Relaxed structures: P6/mmm Li3N(10-10) on R-3m KPrO2(10-14)

2 cells of Li3N(10-10) on 1 of KPrO2(10-14), with [1-210] along [1-210]; the film is strained by +1.0% and −2.7% in the plane and +0.4% along its normal. The learned potential PET-MAD placed the film on the substrate, for up to three pairs of terminations. DFT then relaxed up to 6 Å on each side of the interface, with the rest of the substrate held and the rest of the film rigid, and the same atoms of each slab alone.

The interface (7 K, 48 Li, 16 N, 14 O and 7 Pr atoms), relaxed in r2SCAN+rVV10:
92
Lattice="3.6471 0 0 0 7.5 0 0 0 56" pbc="T T F"
K 0.005 4.317 7.175
O 1.821 6.493 7.286
Pr 3.644 0.465 7.352
O 1.822 2.133 7.541
O 0.001 0.746 9.703
Pr 1.82 2.377 9.91
K 1.826 6.088 9.966
O 0 3.954 10.152
O 1.823 2.56 12.405
K 0 0.406 12.594
Pr 0 4.156 12.594
O 1.823 5.753 12.783
O 0 4.333 15.018
K 1.823 2.18 15.207
Pr 1.823 5.93 15.207
O 0 0.026 15.396
O 1.823 6.107 17.632
Pr 0 0.203 17.821
K 0 3.953 17.821
O 1.823 1.8 18.01
O 0.001 0.358 20.243
K 1.825 5.684 20.424
Pr 1.825 1.955 20.454
O 0.001 3.541 20.694
O 1.825 2.078 22.858
K 0.002 7.423 22.967
Pr 0.002 3.743 23.089
O 1.826 5.255 23.091
Li 1.826 2.046 24.726
Li 1.826 5.897 24.835
N 0.003 2.463 25.768
Li 0.003 0.558 25.96
N 0.004 6.187 25.991
Li 0.003 4.328 26.096
Li 1.827 2.577 26.814
Li 1.827 6.306 26.944
Li 0.004 2.371 27.947
Li 0.004 6.188 28.003
Li 1.827 0.598 29.016
N 1.827 2.473 28.97
Li 1.827 4.352 29.001
N 1.828 6.229 29.047
Li 0.004 2.492 30.054
Li 0.004 6.242 30.054
Li 1.828 2.492 31.097
Li 1.828 6.242 31.097
Li 0.004 0.615 32.145
N 0.004 2.49 32.145
Li 0.004 4.365 32.145
N 0.004 6.24 32.145
Li 1.828 2.492 33.194
Li 1.828 6.242 33.194
Li 0.004 2.492 34.237
Li 0.004 6.242 34.237
Li 1.828 0.615 35.286
N 1.827 2.49 35.285
Li 1.828 4.365 35.286
N 1.827 6.24 35.285
Li 0.004 2.492 36.335
Li 0.004 6.242 36.335
Li 1.828 2.492 37.378
Li 1.828 6.242 37.378
Li 0.004 0.615 38.426
N 0.004 2.49 38.426
Li 0.004 4.365 38.426
N 0.004 6.24 38.426
Li 1.828 2.492 39.475
Li 1.828 6.242 39.475
Li 0.004 2.492 40.518
Li 0.004 6.242 40.518
Li 1.828 0.615 41.567
N 1.827 2.49 41.566
Li 1.828 4.365 41.567
N 1.827 6.24 41.566
Li 0.004 2.492 42.616
Li 0.004 6.242 42.616
Li 1.828 2.492 43.659
Li 1.828 6.242 43.659
Li 0.004 0.617 44.688
N 0.004 2.491 44.684
Li 0.004 4.367 44.688
N 0.004 6.241 44.684
Li 1.82 2.492 45.733
Li 1.82 6.242 45.733
Li 3.646 2.489 46.749
Li 3.646 6.239 46.749
N 1.826 2.49 47.788
N 1.826 6.24 47.788
Li 1.831 0.616 47.859
Li 1.831 4.366 47.859
Li 0.006 2.487 48.844
Li 0.006 6.237 48.844

The strained slab of P6/mmm Li3N(10-10) alone (48 Li and 16 N atoms), relaxed in r2SCAN+rVV10:
64
Lattice="3.6471 0 0 0 7.5 0 0 0 38.4" pbc="T T F"
Li 1.836 2.465 7.214
Li 1.836 6.215 7.214
Li 0.013 0.593 8.195
Li 0.013 4.343 8.195
N 0.012 2.468 8.267
N 0.012 6.218 8.267
Li 1.831 2.468 9.309
Li 1.831 6.218 9.309
Li 0.007 2.468 10.324
Li 0.007 6.218 10.324
Li 1.831 0.594 11.368
N 1.831 2.469 11.371
Li 1.831 4.344 11.368
N 1.831 6.219 11.371
Li 0.003 2.469 12.395
Li 0.003 6.219 12.395
Li 1.827 2.469 13.438
Li 1.827 6.219 13.438
Li 0.004 0.592 14.487
N 0.003 2.467 14.486
Li 0.004 4.342 14.487
N 0.003 6.217 14.486
Li 1.827 2.469 15.536
Li 1.827 6.219 15.536
Li 0.003 2.469 16.579
Li 0.003 6.219 16.579
Li 1.827 0.592 17.627
N 1.827 2.467 17.627
Li 1.827 4.342 17.627
N 1.827 6.217 17.627
Li 0.003 2.469 18.676
Li 0.003 6.219 18.676
Li 1.827 2.469 19.719
Li 1.827 6.219 19.719
Li 0.004 0.592 20.768
N 0.003 2.467 20.767
Li 0.004 4.342 20.768
N 0.003 6.217 20.767
Li 1.827 2.469 21.817
Li 1.827 6.219 21.817
Li 0.003 2.469 22.86
Li 0.003 6.219 22.86
Li 1.827 0.592 23.909
N 1.827 2.467 23.908
Li 1.827 4.342 23.909
N 1.827 6.217 23.908
Li 0.003 2.469 24.957
Li 0.003 6.219 24.957
Li 1.827 2.469 26
Li 1.827 6.219 26
Li 0.003 0.594 27.03
N 0.003 2.468 27.026
Li 0.003 4.344 27.03
N 0.003 6.218 27.026
Li 1.819 2.47 28.075
Li 1.819 6.22 28.075
Li 3.645 2.466 29.09
Li 3.645 6.216 29.09
N 1.826 2.467 30.129
N 1.826 6.217 30.129
Li 1.83 0.593 30.2
Li 1.83 4.343 30.2
Li 0.005 2.464 31.186
Li 0.005 6.214 31.186
